Relaxed structures: Fm-3m LiCl(100) on C2/c SrSiO3(100)

6 cells of LiCl(100) on 1 of SrSiO3(100), with [011] along [010]; the film is strained by +0.9% and −0.9% in the plane and +0.2% along its normal. The learned potential PET-MAD placed the film on the substrate, for up to three pairs of terminations. DFT then relaxed up to 6 Å on each side of the interface, with the rest of the substrate held and the rest of the film rigid, and the same atoms of each slab alone.

The interface (48 Cl, 48 Li, 72 O, 24 Si and 24 Sr atoms), relaxed in r2SCAN+rVV10:
216
Lattice="7.1194 0 0 0 10.8777 0 0 0 56" pbc="T T F"
Sr 5.67 2.992 6.679
O 6.206 7.157 6.846
O 0.709 1.945 6.886
Si 0.362 0.789 7.948
O 6.585 4.634 7.939
Si 6.876 6.24 7.915
O 5.779 0.897 8.037
O 0.664 10.13 7.966
O 1.413 6.303 8.112
Sr 5.413 8.992 8.317
O 4.064 2.702 8.602
Sr 1.811 3.714 8.569
O 3.287 8.087 8.996
Si 4.756 1.405 9.265
Si 2.422 6.818 9.335
O 0.947 1.409 9.399
O 6.258 6.758 9.399
O 4.009 0.137 9.827
O 3.092 5.458 9.883
Sr 1.895 9.872 10.236
Sr 5.306 4.573 10.39
O 5.733 1.956 10.497
O 1.4 7.297 10.59
Si 0.261 1.991 10.796
O 0.652 3.54 10.841
Si 6.873 7.415 10.794
O 6.493 8.963 10.793
O 6.486 6.378 11.944
O 0.564 0.951 11.95
Sr 1.78 5.245 12.214
Sr 5.34 10.683 12.214
O 4.236 4.111 12.522
O 2.884 9.55 12.522
O 4.216 1.493 13.621
Si 3.863 3.049 13.65
O 2.903 6.932 13.621
Si 3.256 8.488 13.65
O 2.208 3.151 13.846
O 4.912 8.59 13.846
Sr 1.718 0.532 14.083
Sr 5.401 5.971 14.083
O 0.46 4.958 14.533
O 6.659 10.397 14.533
Si 1.192 3.652 15.072
O 4.501 3.652 15.072
O 2.618 9.091 15.072
Si 5.928 9.091 15.072
O 0.46 2.345 15.612
O 6.659 7.784 15.612
Sr 5.401 1.332 16.062
Sr 1.718 6.771 16.062
O 2.208 4.153 16.298
O 4.912 9.591 16.298
O 2.903 0.372 16.524
Si 3.863 4.255 16.495
O 4.216 5.81 16.524
Si 3.256 9.694 16.495
O 4.236 3.193 17.623
O 2.884 8.632 17.623
Sr 1.78 2.059 17.931
Sr 5.34 7.498 17.931
O 6.443 0.925 18.239
O 0.676 6.364 18.239
O 0.657 3.746 19.338
O 6.463 9.185 19.338
Si 0.303 5.302 19.367
Si 6.816 10.741 19.367
O 5.767 5.404 19.563
O 1.352 10.843 19.563
Sr 5.278 2.785 19.8
Sr 1.841 8.224 19.8
O 3.1 1.773 20.25
O 4.02 7.211 20.25
Si 2.368 0.466 20.79
O 6.178 0.466 20.79
O 0.942 5.905 20.79
Si 4.751 5.905 20.79
O 4.02 4.599 21.329
O 3.1 10.037 21.329
Sr 1.841 3.586 21.779
Sr 5.278 9.025 21.779
O 1.352 0.967 22.015
O 5.767 6.406 22.015
Si 6.816 1.069 22.212
O 6.463 2.625 22.241
Si 0.303 6.508 22.212
O 0.657 8.064 22.241
O 6.443 0.007 23.34
O 0.676 5.446 23.34
Sr 5.34 4.312 23.648
Sr 1.78 9.751 23.648
O 2.878 3.14 23.948
O 4.218 8.643 23.948
O 2.953 0.52 25.088
Si 3.279 2.082 25.073
O 4.268 6.047 25.05
Si 3.874 7.594 25.088
O 4.922 2.245 25.269
O 2.219 7.648 25.31
Sr 1.738 5.011 25.458
Sr 5.453 10.523 25.563
O 6.653 4.068 25.975
O 0.473 9.459 26.01
O 2.633 2.667 26.493
Si 5.974 2.71 26.495
Si 1.213 8.161 26.534
O 4.502 8.225 26.506
O 6.824 1.421 26.812
O 0.492 6.845 27.087
Sr 5.418 5.825 27.396
Sr 1.719 0.479 27.617
O 4.954 3.187 27.735
O 3.003 4.919 27.722
Si 3.308 3.35 27.841
O 2.213 8.662 27.78
Si 3.88 8.684 27.988
O 4.277 10.194 28.266
O 4.217 7.463 28.964
O 2.757 2.511 29.066
Sr 1.9 6.415 29.174
Li 4.954 10.571 29.981
Cl 6.958 1.07 30.213
Cl 6.544 5.411 30.339
Li 4.166 2.67 30.434
Li 1.648 2.582 30.593
Li 4.636 7.132 30.765
Cl 3.008 4.659 31.287
Cl 2.382 8.211 31.431
Cl 6.127 8.807 31.406
Cl 3.176 0.778 31.451
Li 1.067 10.282 31.59
Li 0.367 6.996 31.918
Li 2.848 4.684 33.795
Li 2.878 1.136 33.944
Cl 1.003 2.897 33.869
Cl 4.607 6.556 33.926
Cl 4.628 2.927 33.994
Cl 0.953 6.487 34.05
Li 2.853 8.366 33.977
Cl 0.964 10.217 33.995
Li 6.18 8.51 34.103
Li 6.316 1.148 34.162
Li 6.336 4.653 34.169
Cl 4.542 10.201 34.166
Cl 2.782 1.115 36.57
Cl 6.342 1.115 36.57
Li 1.002 2.927 36.57
Li 4.562 2.927 36.57
Cl 2.782 4.74 36.57
Cl 6.342 4.74 36.57
Li 1.002 6.553 36.57
Li 4.562 6.553 36.57
Cl 2.782 8.366 36.57
Cl 6.342 8.366 36.57
Li 1.002 10.179 36.57
Li 4.562 10.179 36.57
Li 2.782 1.115 39.117
Li 6.342 1.115 39.117
Cl 1.002 2.927 39.117
Cl 4.562 2.927 39.117
Li 2.782 4.74 39.117
Li 6.342 4.74 39.117
Cl 1.002 6.553 39.117
Cl 4.562 6.553 39.117
Li 2.782 8.366 39.117
Li 6.342 8.366 39.117
Cl 1.002 10.179 39.117
Cl 4.562 10.179 39.117
Cl 2.782 1.115 41.664
Cl 6.342 1.115 41.664
Li 1.002 2.927 41.664
Li 4.562 2.927 41.664
Cl 2.782 4.74 41.664
Cl 6.342 4.74 41.664
Li 1.002 6.553 41.664
Li 4.562 6.553 41.664
Cl 2.782 8.366 41.664
Cl 6.342 8.366 41.664
Li 1.002 10.179 41.664
Li 4.562 10.179 41.664
Li 2.782 1.115 44.212
Li 6.342 1.115 44.212
Cl 1.002 2.927 44.212
Cl 4.562 2.927 44.212
Li 2.782 4.74 44.212
Li 6.342 4.74 44.212
Cl 1.002 6.553 44.212
Cl 4.562 6.553 44.212
Li 2.782 8.366 44.212
Li 6.342 8.366 44.212
Cl 1.002 10.179 44.212
Cl 4.562 10.179 44.212
Cl 2.782 1.112 46.731
Cl 6.342 1.112 46.731
Cl 2.782 4.738 46.731
Cl 6.342 4.738 46.731
Cl 2.782 8.364 46.731
Cl 6.342 8.364 46.731
Li 1.011 2.933 46.797
Li 4.57 2.933 46.797
Li 1.011 6.559 46.797
Li 4.57 6.559 46.797
Li 1.011 10.185 46.797
Li 4.57 10.185 46.797
Li 2.785 1.118 49.161
Li 6.344 1.118 49.161
Li 2.785 4.744 49.161
Li 6.344 4.744 49.161
Li 2.785 8.369 49.161
Li 6.344 8.369 49.161
Cl 1.005 2.925 49.337
Cl 4.565 2.925 49.337
Cl 1.005 6.551 49.337
Cl 4.565 6.551 49.337
Cl 1.005 10.177 49.337
Cl 4.565 10.177 49.337

The strained slab of Fm-3m LiCl(100) alone (48 Cl and 48 Li atoms), relaxed in r2SCAN+rVV10:
96
Lattice="7.1194 0 0 0 10.8777 0 0 0 32" pbc="T T F"
Cl 2.782 1.111 7.053
Cl 6.342 1.104 7.053
Cl 2.788 4.735 7.051
Cl 6.344 4.73 7.054
Cl 2.789 8.361 7.055
Cl 6.349 8.355 7.055
Li 1.01 2.933 7.239
Li 4.547 2.93 7.241
Li 1 6.559 7.231
Li 4.568 6.551 7.237
Li 1.008 10.183 7.238
Li 4.571 10.178 7.242
Li 2.783 1.113 9.586
Li 6.345 1.111 9.575
Li 2.784 4.739 9.591
Li 6.346 4.735 9.578
Li 2.786 8.363 9.581
Li 6.347 8.36 9.587
Cl 1.007 2.92 9.659
Cl 4.565 2.92 9.663
Cl 1.01 6.545 9.659
Cl 4.568 6.545 9.661
Cl 1.007 10.17 9.66
Cl 4.565 10.172 9.658
Cl 2.786 1.109 12.182
Cl 6.346 1.109 12.182
Li 1.006 2.922 12.182
Li 4.566 2.922 12.182
Cl 2.786 4.735 12.182
Cl 6.346 4.735 12.182
Li 1.006 6.548 12.182
Li 4.566 6.548 12.182
Cl 2.786 8.361 12.182
Cl 6.346 8.361 12.182
Li 1.006 10.174 12.182
Li 4.566 10.174 12.182
Li 2.786 1.109 14.729
Li 6.346 1.109 14.729
Cl 1.006 2.922 14.729
Cl 4.566 2.922 14.729
Li 2.786 4.735 14.729
Li 6.346 4.735 14.729
Cl 1.006 6.548 14.729
Cl 4.566 6.548 14.729
Li 2.786 8.361 14.729
Li 6.346 8.361 14.729
Cl 1.006 10.174 14.729
Cl 4.566 10.174 14.729
Cl 2.786 1.109 17.276
Cl 6.346 1.109 17.276
Li 1.006 2.922 17.276
Li 4.566 2.922 17.276
Cl 2.786 4.735 17.276
Cl 6.346 4.735 17.276
Li 1.006 6.548 17.276
Li 4.566 6.548 17.276
Cl 2.786 8.361 17.276
Cl 6.346 8.361 17.276
Li 1.006 10.174 17.276
Li 4.566 10.174 17.276
Li 2.786 1.109 19.823
Li 6.346 1.109 19.823
Cl 1.006 2.922 19.823
Cl 4.566 2.922 19.823
Li 2.786 4.735 19.823
Li 6.346 4.735 19.823
Cl 1.006 6.548 19.823
Cl 4.566 6.548 19.823
Li 2.786 8.361 19.823
Li 6.346 8.361 19.823
Cl 1.006 10.174 19.823
Cl 4.566 10.174 19.823
Cl 2.786 1.107 22.343
Cl 6.346 1.107 22.343
Cl 2.786 4.732 22.343
Cl 6.346 4.732 22.343
Cl 2.786 8.358 22.343
Cl 6.346 8.358 22.343
Li 1.015 2.928 22.409
Li 4.575 2.928 22.409
Li 1.015 6.554 22.409
Li 4.575 6.554 22.409
Li 1.015 10.18 22.409
Li 4.575 10.18 22.409
Li 2.789 1.112 24.773
Li 6.349 1.112 24.773
Li 2.789 4.738 24.773
Li 6.349 4.738 24.773
Li 2.789 8.364 24.773
Li 6.349 8.364 24.773
Cl 1.009 2.92 24.949
Cl 4.569 2.92 24.949
Cl 1.009 6.545 24.949
Cl 4.569 6.545 24.949
Cl 1.009 10.171 24.949
Cl 4.569 10.171 24.949
